Relaxed structures from a DFT study of interstitial H in amorphous Ga-Zn oxide (Ga:Zn = 1:1)

They can include metastable forms and reference structures, such as a clean host or a free molecule. Learned potentials proposed many of the starting structures, and made any amorphous part.

A periodic cell (Ga36HO90Zn36, charge +1), relaxed in HSE06:
163
Lattice="12.6413 0 0 0 12.6413 0 0 0 12.6413" pbc="T T T"
O 11.354 1.455 0.061
Zn 2.716 6.283 0.072
O 7.987 12.019 0.123
Ga 10.446 2.967 0.324
Zn 8.821 7.895 0.397
O 5.568 9.806 0.401
O 3.921 2.601 0.572
O 11.444 4.508 0.639
O 8.903 5.622 0.952
Ga 4.155 10.921 0.954
O 6.384 4.41 1.123
Zn 12.261 0.271 1.212
Zn 7.644 0.986 1.213
Ga 11.659 9.29 1.167
O 11.025 11.08 1.233
O 2.412 7.615 1.326
O 10.783 7.647 1.276
Zn 2.625 1.2 1.418
O 9.079 2.74 1.588
Zn 7.226 10.88 1.564
O 1.326 12.333 1.641
Ga 5.31 3.023 1.703
Zn 6.296 8.278 1.653
O 8.075 9.1 1.82
Ga 10.82 5.877 1.87
Ga 8.035 4.377 2.05
O 5.488 11.693 2.129
O 0.408 9.343 2.379
O 1.458 2.616 2.492
O 6.62 1.98 2.553
O 3.251 10.352 2.581
O 12.58 5.807 2.699
Ga 1.472 10.846 2.67
Zn 3.492 8.349 2.803
Ga 10.243 11.702 2.844
O 8.457 12.131 2.761
O 11.311 0.579 3.034
Zn 10.133 2.121 3.097
Ga 0.621 4.147 3.096
O 3.607 1.006 3.156
O 9.843 4.909 3.181
Zn 0.792 7.532 3.157
O 5.34 7.92 3.219
O 4.449 3.58 3.338
Zn 8.984 9.01 3.543
O 7.202 4.85 3.644
Ga 4.672 12.272 3.632
Ga 2.833 2.605 3.817
O 10.459 10.266 3.887
O 11.801 3.17 3.969
Ga 7.06 1.756 4.281
O 2.034 4.338 4.334
O 9.704 7.417 4.298
O 2.451 7.461 4.261
O 0.904 11.323 4.416
Zn 12.58 1.36 4.47
O 8.895 1.765 4.543
Ga 5.655 4.346 4.523
O 7.385 9.637 4.547
Zn 7.707 11.47 4.468
Zn 8.439 5.966 4.571
Ga 10.706 4.43 4.736
O 6.205 0.138 4.784
Ga 6.176 8.328 4.81
Ga 2.946 5.818 4.923
Zn 12.029 10.155 4.96
O 12.592 8.276 5.106
O 1.885 1.522 5.214
O 3.835 11.693 5.283
O 4.702 5.601 5.45
O 6.385 2.935 5.503
Ga 10.999 7.469 5.539
Ga 2.056 12.275 5.474
O 11.681 5.709 5.592
O 7.238 7.023 5.702
Ga 9.667 0.843 5.941
O 8.939 11.798 5.928
O 11.476 0.878 6.028
O 9.307 4.395 6.004
Zn 1.597 8.128 6.243
O 5.128 8.494 6.302
Zn 5.288 0.022 6.467
Zn 4.119 10.039 6.545
O 2.141 6.122 6.59
O 10.943 9.682 6.758
Zn 7.768 3.162 6.885
Zn 0.295 5.781 7.067
Zn 5.429 6.685 7.058
O 9.962 7.01 7.141
O 2.322 9.72 7.054
Zn 2.536 1.889 7.244
Ga 8.192 7.55 7.213
Ga 9.35 10.559 7.186
O 1.439 12.412 7.207
O 8.817 1.6 7.369
O 3.555 3.527 7.417
Ga 10.19 5.18 7.467
Zn 12.349 1.038 7.697
O 4.349 0.986 7.822
O 8.084 9.293 7.765
O 5.309 11.089 7.844
Ga 3.006 5.132 7.938
O 11.81 4.451 7.971
O 0.31 7.575 7.988
Ga 11.831 9.008 8.248
O 7.08 6.607 8.329
Ga 1.718 10.94 8.287
O 1.042 2.16 8.422
O 6.613 3.591 8.39
O 4.253 6.266 8.588
Zn 4.881 2.809 8.679
Zn 6.319 9.639 8.707
O 9.445 11.511 8.764
Ga 9.243 0.714 8.916
O 9.217 4.59 8.899
Ga 0.475 3.699 9.106
Ga 7.405 5.026 9.149
O 0.215 10.322 9.063
Ga 4.494 12.253 9.075
O 10.964 1.455 9.226
O 1.635 5.104 9.172
O 10.688 8.694 9.603
O 2.886 11.54 9.622
Zn 0.976 6.93 9.748
Zn 10.426 3.318 9.759
O 5.228 8.507 10.049
H 10.364 11.627 10.045
Zn 9.067 9.607 10.07
O 8.1 1.085 10.232
Ga 4.065 7.094 10.216
O 4.181 2.586 10.495
O 7.256 10.145 10.469
O 5.379 12.632 10.577
O 12.207 3.527 10.685
O 2.408 7.603 10.844
Zn 11.886 0.915 10.909
Zn 12.403 10.68 10.931
O 10.772 11.786 10.93
O 7.252 4.778 10.982
Zn 7.194 12.165 10.998
O 12.285 6.503 11.117
Zn 7.538 2.676 11.161
O 9.451 6.855 11.246
Ga 11.009 7.881 11.274
O 0.728 12.356 11.33
O 9.442 3.483 11.504
Ga 6.191 8.995 11.522
Ga 2.439 11.826 11.455
Zn 3.333 3.837 11.646
O 4.293 5.78 11.586
Ga 4.791 1.381 11.793
Ga 8.909 5.264 11.762
Ga 0.012 4.875 11.897
O 9.752 9.302 11.968
O 12.475 9.11 12.101
O 1.754 4.682 12.345
Zn 6.048 5.666 12.352
Zn 1.794 8.718 12.435
O 2.818 10.309 12.387
Zn 9.668 11.19 12.445
O 6.441 1.846 12.491
O 6.775 7.503 12.51
O 3.643 0.058 12.61

A periodic cell (Ga36HO90Zn36, charge +1), relaxed in r2SCAN:
163
Lattice="12.6413 0 0 0 12.6413 0 0 0 12.6413" pbc="T T T"
O 11.307 1.417 0.04
Zn 2.682 6.282 0.118
O 7.986 11.981 0.122
Ga 10.428 2.94 0.345
O 5.606 9.788 0.415
Zn 8.854 7.814 0.536
O 3.919 2.597 0.579
O 11.452 4.463 0.686
Ga 4.199 10.927 0.931
O 8.897 5.617 0.974
Ga 11.535 9.306 1.085
Zn 12.248 0.271 1.202
Zn 7.646 0.946 1.249
O 6.375 4.396 1.157
O 11.04 11.18 1.233
Zn 2.631 1.221 1.411
O 2.371 7.616 1.391
O 10.822 7.589 1.45
O 1.348 12.354 1.532
O 9.066 2.735 1.62
Zn 7.238 10.837 1.555
Ga 5.306 3.001 1.727
Zn 6.276 8.239 1.699
Ga 10.867 5.827 1.933
O 8.051 9.062 1.893
Ga 8.029 4.373 2.078
O 5.521 11.697 2.124
O 0.316 9.403 2.401
O 1.467 2.582 2.523
O 3.273 10.346 2.546
O 6.613 1.96 2.572
Ga 1.505 10.87 2.554
O 12.63 5.772 2.733
O 8.432 12.147 2.748
Ga 10.231 11.755 2.84
Zn 3.506 8.369 2.855
O 11.319 0.625 3.049
Zn 0.835 7.519 3.049
Zn 10.159 2.192 3.137
Ga 0.644 4.116 3.133
O 3.607 0.982 3.155
O 9.851 4.9 3.229
O 5.348 7.958 3.3
O 4.451 3.571 3.361
Zn 8.995 8.987 3.584
Ga 4.688 12.258 3.63
O 7.205 4.863 3.678
Ga 2.851 2.584 3.852
O 10.425 10.3 3.881
O 11.819 3.189 4.037
Ga 7.067 1.754 4.302
O 2.45 7.463 4.273
O 0.955 11.367 4.303
O 2.042 4.312 4.387
O 9.672 7.441 4.442
Zn 7.686 11.454 4.431
Zn 12.592 1.345 4.48
Zn 12.185 10.009 4.479
O 8.902 1.766 4.551
Ga 5.654 4.346 4.553
Zn 8.45 5.958 4.625
O 7.444 9.621 4.694
O 6.21 0.127 4.794
Ga 10.732 4.473 4.796
Ga 6.202 8.323 4.899
Ga 2.93 5.815 4.953
O 12.602 8.251 5.101
O 1.898 1.517 5.229
O 3.85 11.661 5.28
Ga 2.07 12.261 5.443
O 6.375 2.924 5.53
O 4.691 5.601 5.481
O 11.618 5.784 5.693
Ga 10.951 7.611 5.71
O 7.206 6.963 5.779
Ga 9.677 0.83 5.941
O 8.932 11.788 5.883
O 11.487 0.874 6.041
O 9.296 4.369 6.037
Zn 1.571 8.128 6.232
O 5.179 8.504 6.427
Zn 5.297 0.015 6.475
Zn 4.108 10.031 6.541
O 2.123 6.133 6.624
O 10.81 9.441 6.759
Zn 7.781 3.152 6.896
Zn 0.28 5.774 7.106
Zn 5.415 6.636 7.099
O 2.321 9.688 7.064
Ga 9.303 10.494 7.082
O 1.461 12.404 7.183
Zn 2.524 1.853 7.253
O 9.918 6.966 7.301
Ga 8.161 7.49 7.295
O 8.799 1.565 7.371
O 3.529 3.508 7.419
Ga 10.19 5.143 7.51
Zn 12.355 1.019 7.706
O 4.345 0.972 7.826
O 8.054 9.257 7.837
O 5.308 11.073 7.852
O 11.817 4.4 7.993
Ga 2.979 5.11 7.965
O 0.263 7.559 8.053
Ga 11.781 8.994 8.288
Ga 1.704 10.931 8.272
O 6.6 3.551 8.395
O 7.03 6.584 8.422
O 1.054 2.107 8.477
O 4.239 6.232 8.626
Zn 4.864 2.792 8.679
Zn 6.219 9.546 8.682
O 9.451 11.453 8.683
Ga 9.24 0.663 8.905
O 9.202 4.535 8.938
O 0.157 10.363 9.013
Ga 0.476 3.659 9.138
Ga 4.486 12.233 9.079
O 10.96 1.416 9.224
Ga 7.385 4.976 9.181
O 1.626 5.081 9.225
O 2.874 11.514 9.622
O 10.666 8.794 9.716
Zn 10.416 3.266 9.783
Zn 0.949 6.908 9.792
Zn 8.993 9.641 9.814
H 10.386 11.556 10.007
O 5.223 8.484 10.085
O 8.132 1.039 10.257
Ga 4.052 7.066 10.251
O 4.177 2.586 10.503
O 7.295 10.102 10.504
O 5.395 12.626 10.57
O 12.197 3.486 10.718
Zn 11.871 0.879 10.9
O 2.391 7.574 10.88
Zn 12.415 10.638 10.924
O 10.761 11.725 10.903
O 7.227 4.744 11.018
Zn 7.193 12.129 11.006
O 12.234 6.471 11.142
Zn 7.563 2.638 11.185
O 9.392 6.896 11.284
Ga 10.987 7.873 11.319
O 0.716 12.331 11.305
O 9.435 3.482 11.525
Ga 6.233 8.944 11.547
Ga 2.431 11.816 11.465
O 4.271 5.769 11.639
Zn 3.321 3.835 11.651
Ga 4.805 1.374 11.793
Ga 8.889 5.269 11.775
Ga 12.635 4.842 11.925
O 12.553 9.094 12.103
O 9.992 9.243 12.33
O 1.745 4.672 12.373
Zn 6.032 5.636 12.387
O 2.854 10.292 12.381
Zn 9.666 11.175 12.422
O 6.455 1.817 12.511
Zn 1.81 8.717 12.452
O 3.666 0.046 12.606
O 6.773 7.462 12.572

A periodic cell (Ga36HO90Zn36, charge +1), relaxed in HSE06:
163
Lattice="12.6413 0 0 0 12.6413 0 0 0 12.6413" pbc="T T T"
O 11.327 1.437 0.055
Zn 2.683 6.283 0.074
O 7.988 11.974 0.133
Ga 10.426 2.948 0.343
O 5.607 9.784 0.422
Zn 8.87 7.812 0.537
O 3.934 2.589 0.585
O 11.449 4.467 0.674
Ga 4.198 10.919 0.932
O 8.9 5.613 0.968
Ga 11.54 9.308 1.079
Zn 12.238 0.279 1.235
O 6.38 4.388 1.154
Zn 7.632 0.94 1.25
O 11.04 11.176 1.253
Zn 2.635 1.21 1.413
O 2.364 7.603 1.369
O 10.846 7.58 1.433
O 1.344 12.346 1.524
O 9.075 2.747 1.625
Zn 7.237 10.831 1.566
Ga 5.307 3.007 1.735
Zn 6.297 8.234 1.695
Ga 10.873 5.823 1.925
O 8.064 9.056 1.89
Ga 8.032 4.38 2.074
O 5.508 11.681 2.138
O 0.317 9.399 2.399
O 1.47 2.585 2.518
O 3.26 10.319 2.52
Ga 1.508 10.867 2.548
O 6.607 1.955 2.574
O 12.63 5.752 2.726
Zn 3.512 8.356 2.848
O 8.431 12.136 2.759
Ga 10.226 11.751 2.853
Zn 0.88 7.489 2.951
O 11.307 0.623 3.062
Zn 10.15 2.192 3.15
Ga 0.646 4.106 3.137
O 3.607 0.985 3.158
O 9.86 4.911 3.225
O 5.348 7.927 3.276
O 4.455 3.565 3.364
Zn 8.991 8.994 3.599
Ga 4.702 12.281 3.637
O 7.204 4.87 3.667
Ga 2.847 2.583 3.844
O 10.426 10.304 3.895
O 11.816 3.197 4.042
O 2.434 7.445 4.243
Ga 7.066 1.761 4.302
O 0.97 11.359 4.294
O 2.048 4.308 4.375
Zn 12.2 9.986 4.448
Zn 12.576 1.355 4.505
Ga 5.655 4.354 4.544
O 9.665 7.444 4.455
Zn 7.687 11.462 4.452
O 8.895 1.748 4.558
Zn 8.445 5.954 4.642
O 7.407 9.628 4.65
O 6.208 0.141 4.801
Ga 10.74 4.493 4.789
Ga 2.921 5.815 4.944
Ga 6.189 8.318 4.873
O 1.898 1.512 5.223
O 12.586 8.267 5.155
O 3.853 11.669 5.273
Ga 2.071 12.259 5.437
O 6.389 2.942 5.518
O 4.68 5.594 5.47
O 11.602 5.788 5.717
Ga 10.939 7.62 5.723
O 7.2 6.981 5.774
O 8.926 11.782 5.91
Ga 9.667 0.822 5.951
O 9.298 4.375 6.022
O 11.472 0.874 6.052
Zn 1.568 8.13 6.234
O 5.138 8.491 6.366
Zn 5.289 0.004 6.48
Zn 4.108 10.031 6.548
O 2.114 6.132 6.61
O 10.785 9.433 6.794
Zn 7.777 3.144 6.906
Zn 0.27 5.79 7.127
Zn 5.401 6.654 7.083
O 2.326 9.686 7.073
Ga 9.301 10.497 7.112
Zn 2.524 1.866 7.244
O 1.458 12.393 7.172
O 9.896 6.966 7.3
Ga 8.145 7.497 7.295
O 8.797 1.557 7.379
O 3.528 3.518 7.437
Ga 10.184 5.147 7.493
Zn 12.352 1.006 7.715
O 4.342 0.972 7.826
O 8.043 9.26 7.847
O 5.302 11.073 7.861
O 11.8 4.4 7.999
Ga 2.974 5.124 7.951
O 0.261 7.561 8.077
Ga 11.781 8.992 8.296
Ga 1.703 10.93 8.267
O 6.602 3.548 8.407
O 7.019 6.575 8.407
O 1.047 2.117 8.453
O 4.219 6.255 8.612
Zn 4.861 2.794 8.686
Zn 6.237 9.589 8.732
O 9.448 11.456 8.705
Ga 9.244 0.666 8.914
O 9.196 4.533 8.917
O 0.158 10.364 9.004
Ga 0.471 3.66 9.124
Ga 4.477 12.241 9.079
O 10.958 1.413 9.235
Ga 7.388 4.979 9.175
O 1.61 5.087 9.192
O 2.872 11.519 9.615
O 10.68 8.794 9.733
Zn 10.424 3.28 9.772
Zn 0.956 6.903 9.805
Zn 9.003 9.632 9.826
H 10.371 11.568 10.027
O 5.229 8.485 10.101
Ga 4.065 7.067 10.245
O 8.129 1.04 10.253
O 4.179 2.575 10.512
O 7.302 10.096 10.522
O 5.389 12.617 10.568
O 12.204 3.496 10.706
Zn 11.874 0.88 10.918
O 2.407 7.561 10.89
Zn 12.409 10.644 10.91
O 10.755 11.73 10.916
O 7.244 4.753 11.01
Zn 7.19 12.143 11.02
Zn 7.568 2.642 11.18
O 12.251 6.477 11.163
O 9.413 6.893 11.292
Ga 11.001 7.871 11.331
O 0.726 12.328 11.283
O 9.442 3.488 11.521
Ga 2.436 11.819 11.458
O 4.287 5.765 11.624
Ga 6.235 8.942 11.561
Zn 3.332 3.823 11.668
Ga 4.809 1.368 11.794
Ga 8.897 5.271 11.773
Ga 12.639 4.837 11.921
O 12.56 9.106 12.104
O 10.006 9.244 12.336
O 1.746 4.666 12.362
Zn 6.043 5.633 12.38
Zn 1.818 8.731 12.443
O 2.87 10.297 12.362
Zn 9.675 11.175 12.443
O 6.462 1.805 12.497
O 3.667 0.044 12.601
O 6.781 7.46 12.566

A periodic cell (Ga36HO90Zn36, charge +1), relaxed in r2SCAN:
163
Lattice="12.6413 0 0 0 12.6413 0 0 0 12.6413" pbc="T T T"
Zn 2.829 6.354 0.117
O 7.823 11.835 0.117
Zn 12.132 12.275 0.231
O 11.765 1.594 0.358
Ga 10.545 2.942 0.428
Zn 8.758 7.703 0.386
O 5.527 9.736 0.411
O 3.969 2.639 0.503
O 11.542 4.516 0.66
O 8.975 5.649 0.797
Ga 4.189 10.97 0.834
O 6.46 4.426 1.081
O 10.896 7.627 1.125
O 2.538 7.784 1.23
Ga 11.746 9.267 1.198
Zn 7.252 0.618 1.329
Zn 2.724 1.235 1.266
O 10.959 10.991 1.292
O 1.112 12.436 1.491
Ga 5.368 3.056 1.639
Zn 6.25 8.112 1.628
Zn 7.157 10.659 1.632
O 9.222 2.887 1.731
Ga 10.906 5.898 1.812
O 8.062 8.932 1.843
Ga 8.128 4.469 2.022
O 5.53 11.829 1.981
Zn 0.048 1.298 2.294
O 6.64 1.999 2.513
O 1.405 2.651 2.479
O 0.42 9.434 2.489
O 3.305 10.555 2.54
Ga 1.496 10.991 2.58
O 12.629 5.897 2.698
O 8.358 12.032 2.748
Zn 3.462 8.43 2.785
Ga 10.186 11.783 2.849
O 3.477 0.936 3.03
O 11.175 0.625 3.22
Ga 0.577 4.211 3.194
O 9.809 5.207 3.168
O 5.285 7.92 3.208
Zn 10.104 2.231 3.337
O 4.465 3.567 3.262
Zn 0.679 7.577 3.396
Ga 4.555 12.179 3.518
O 7.211 4.943 3.594
Zn 8.933 9.093 3.581
Ga 2.882 2.615 3.814
O 11.714 3.35 3.973
O 10.37 10.403 4.005
Ga 6.979 1.758 4.258
O 2.08 4.389 4.272
O 2.451 7.547 4.253
O 0.946 11.496 4.295
Ga 5.651 4.411 4.438
O 7.241 9.711 4.438
O 9.622 7.61 4.511
Zn 7.664 11.529 4.541
Zn 8.415 6.087 4.567
Zn 12.143 10.216 4.63
O 6.097 0.146 4.69
O 8.784 1.663 4.651
Ga 10.713 4.688 4.717
Ga 6.122 8.342 4.812
Ga 2.948 5.885 4.896
O 12.605 8.422 5.14
O 3.787 11.676 5.225
H 11.642 0.641 5.28
O 2.321 1.66 5.325
O 6.322 2.987 5.438
O 4.704 5.657 5.378
Ga 2.06 12.473 5.378
O 11.704 5.974 5.526
O 7.167 7.036 5.744
Ga 10.932 7.718 5.741
O 9.292 4.546 5.97
O 11.289 0.662 6.187
Ga 9.443 0.872 6.199
O 8.674 11.842 6.168
Zn 1.607 8.176 6.285
O 5.045 8.491 6.278
Zn 5.179 0.098 6.366
Zn 4.11 10.084 6.484
O 2.116 6.179 6.553
Zn 7.736 3.277 6.746
O 10.784 9.485 6.772
Zn 0.26 5.838 7.01
Zn 5.412 6.677 7.037
O 2.357 9.718 7.106
O 1.381 12.447 7.101
Zn 2.562 2.055 7.229
Ga 9.26 10.49 7.224
O 9.922 6.979 7.33
Ga 8.148 7.487 7.275
O 3.595 3.656 7.405
O 8.932 1.97 7.5
Ga 10.124 5.145 7.571
Zn 12.442 0.926 7.739
O 4.343 1.045 7.782
O 7.989 9.239 7.779
O 5.298 11.117 7.786
O 11.805 4.482 7.863
Ga 2.951 5.211 7.944
O 0.307 7.624 7.981
Ga 1.713 11.009 8.201
O 6.575 3.624 8.275
Ga 11.824 9.044 8.25
O 1.039 2.213 8.402
O 7.022 6.567 8.392
Zn 4.888 2.856 8.627
O 4.206 6.358 8.55
Zn 6.265 9.659 8.687
O 0.128 10.513 8.908
O 9.592 11.166 8.895
O 9.181 4.473 8.982
Ga 4.516 12.296 8.999
Ga 0.367 3.75 9.056
Zn 9.595 2.562 9.215
Ga 7.364 4.964 9.17
O 1.571 5.148 9.158
O 11.186 1.26 9.333
O 2.874 11.62 9.55
Zn 0.949 6.958 9.737
O 10.936 8.823 9.813
Ga 9.958 12.628 9.901
O 5.2 8.581 10.041
Zn 9.111 9.554 10.071
Ga 4.061 7.155 10.184
O 8.46 0.984 10.315
O 4.163 2.64 10.43
O 7.265 10.142 10.447
O 5.456 0.078 10.467
Zn 12.081 10.552 10.704
O 12.506 3.443 10.786
O 2.399 7.667 10.782
Zn 12.441 1.525 10.938
Zn 7.213 12.139 10.937
O 7.326 4.641 10.995
O 9.536 6.726 11.025
O 12.386 6.494 11.209
O 0.688 12.449 11.242
Ga 2.402 11.861 11.348
Zn 7.769 2.521 11.428
Ga 11.024 7.777 11.396
O 10.735 11.815 11.358
O 9.581 3.318 11.53
O 4.338 5.822 11.532
Ga 6.214 9 11.504
Zn 3.365 3.916 11.573
Ga 9.079 5.121 11.594
Ga 4.812 1.435 11.685
Ga 0.154 4.859 11.956
O 9.629 9.13 11.975
O 12.508 9.224 12.127
Zn 6.119 5.607 12.247
Zn 1.803 8.756 12.329
O 2.763 10.4 12.366
O 3.637 0.109 12.478
O 6.443 1.751 12.496
O 1.891 4.74 12.456
O 6.763 7.471 12.464
Zn 9.462 10.927 12.583

A periodic cell (Ga36HO90Zn36, charge +1), relaxed in HSE06:
163
Lattice="12.6413 0 0 0 12.6413 0 0 0 12.6413" pbc="T T T"
Zn 2.824 6.352 0.091
O 7.832 11.826 0.12
Zn 12.139 12.282 0.23
O 11.753 1.6 0.361
Ga 10.543 2.953 0.443
Zn 8.763 7.708 0.388
O 5.532 9.739 0.417
O 3.988 2.638 0.51
O 11.542 4.524 0.656
O 8.975 5.655 0.802
Ga 4.192 10.966 0.839
O 6.466 4.42 1.078
O 10.917 7.625 1.122
O 2.553 7.782 1.21
Ga 11.755 9.27 1.193
Zn 7.23 0.609 1.325
Zn 2.74 1.232 1.269
O 10.967 10.992 1.293
O 1.116 12.437 1.495
Zn 6.261 8.118 1.632
Zn 7.163 10.659 1.635
Ga 5.365 3.07 1.654
O 9.231 2.908 1.75
Ga 10.914 5.9 1.813
O 8.068 8.93 1.844
Ga 8.13 4.479 2.023
O 5.524 11.825 1.986
Zn 0.052 1.295 2.288
O 6.626 1.995 2.51
O 1.401 2.654 2.493
O 0.418 9.44 2.493
O 3.303 10.553 2.529
Ga 1.503 10.992 2.578
O 12.624 5.886 2.714
O 8.363 12.024 2.749
Zn 3.46 8.408 2.778
Ga 10.188 11.783 2.845
O 3.486 0.944 3.034
O 11.173 0.625 3.213
Ga 0.576 4.206 3.212
O 9.815 5.227 3.169
O 5.287 7.917 3.204
O 4.462 3.574 3.267
Zn 10.106 2.231 3.352
Zn 0.67 7.57 3.412
Ga 4.559 12.189 3.522
O 7.205 4.958 3.584
Zn 8.933 9.097 3.59
Ga 2.879 2.616 3.814
O 11.707 3.364 3.983
O 10.379 10.404 3.992
O 2.445 7.531 4.242
Ga 6.974 1.758 4.25
O 2.082 4.384 4.277
O 0.958 11.499 4.287
Ga 5.652 4.421 4.431
O 7.226 9.716 4.416
O 9.614 7.616 4.526
Zn 7.664 11.529 4.545
O 8.772 1.645 4.643
Zn 8.412 6.085 4.578
Zn 12.158 10.207 4.594
O 6.097 0.15 4.693
Ga 10.716 4.711 4.713
Ga 6.119 8.345 4.803
Ga 2.944 5.882 4.899
O 12.597 8.425 5.151
O 3.788 11.677 5.22
H 11.628 0.645 5.262
O 2.329 1.653 5.322
O 6.332 2.998 5.418
O 4.697 5.651 5.375
Ga 2.062 12.469 5.379
O 11.694 5.986 5.544
O 7.162 7.049 5.739
Ga 10.922 7.726 5.752
O 9.295 4.549 5.96
O 11.28 0.689 6.165
Ga 9.435 0.859 6.184
O 8.69 11.823 6.168
Zn 1.596 8.176 6.3
O 5.039 8.493 6.258
Zn 5.174 0.084 6.37
O 2.109 6.179 6.548
Zn 4.105 10.08 6.496
Zn 7.721 3.269 6.75
O 10.772 9.469 6.794
Zn 0.251 5.845 7.027
Zn 5.401 6.688 7.03
O 2.354 9.72 7.114
O 1.368 12.433 7.092
Zn 2.566 2.074 7.216
Ga 9.255 10.479 7.239
O 9.904 6.973 7.331
Ga 8.136 7.485 7.273
O 3.595 3.667 7.428
O 8.902 1.942 7.48
Ga 10.117 5.144 7.562
Zn 12.44 0.929 7.719
O 4.342 1.044 7.782
O 7.979 9.234 7.782
O 5.288 11.117 7.795
O 11.792 4.484 7.865
Ga 2.946 5.223 7.941
O 0.306 7.629 7.992
Ga 1.707 11.01 8.203
O 6.578 3.613 8.29
Ga 11.822 9.042 8.26
O 1.028 2.227 8.368
O 7.018 6.549 8.377
O 4.191 6.375 8.545
Zn 4.885 2.854 8.636
Zn 6.271 9.674 8.709
O 0.128 10.507 8.911
O 9.59 11.155 8.905
Ga 0.358 3.75 9.045
O 9.176 4.452 8.962
Ga 4.506 12.303 8.999
O 1.552 5.152 9.132
Zn 9.581 2.539 9.178
Ga 7.372 4.958 9.166
O 11.181 1.249 9.321
O 2.865 11.633 9.547
Zn 0.953 6.954 9.748
O 10.947 8.817 9.825
Ga 9.962 12.62 9.9
O 5.206 8.576 10.054
Zn 9.116 9.544 10.085
Ga 4.069 7.153 10.185
O 8.472 0.982 10.305
O 4.165 2.631 10.44
O 5.449 0.069 10.464
O 7.268 10.136 10.461
Zn 12.074 10.537 10.704
O 12.515 3.442 10.776
O 2.41 7.655 10.79
Zn 12.426 1.525 10.936
Zn 7.208 12.149 10.948
O 7.337 4.651 10.99
O 9.546 6.72 11.036
O 12.389 6.491 11.216
Ga 2.407 11.874 11.347
O 0.698 12.463 11.251
Zn 7.78 2.522 11.422
Ga 11.028 7.769 11.405
O 10.743 11.816 11.353
O 4.348 5.818 11.525
Ga 6.214 9 11.514
O 9.578 3.329 11.555
Zn 3.379 3.911 11.59
Ga 9.077 5.124 11.608
Ga 4.819 1.43 11.685
Ga 0.153 4.852 11.951
O 9.647 9.128 11.981
O 12.524 9.231 12.134
Zn 6.128 5.61 12.245
Zn 1.824 8.771 12.326
O 1.886 4.736 12.446
O 2.783 10.413 12.352
O 3.64 0.115 12.476
O 6.457 1.728 12.473
O 6.766 7.474 12.465
Zn 9.478 10.929 12.585
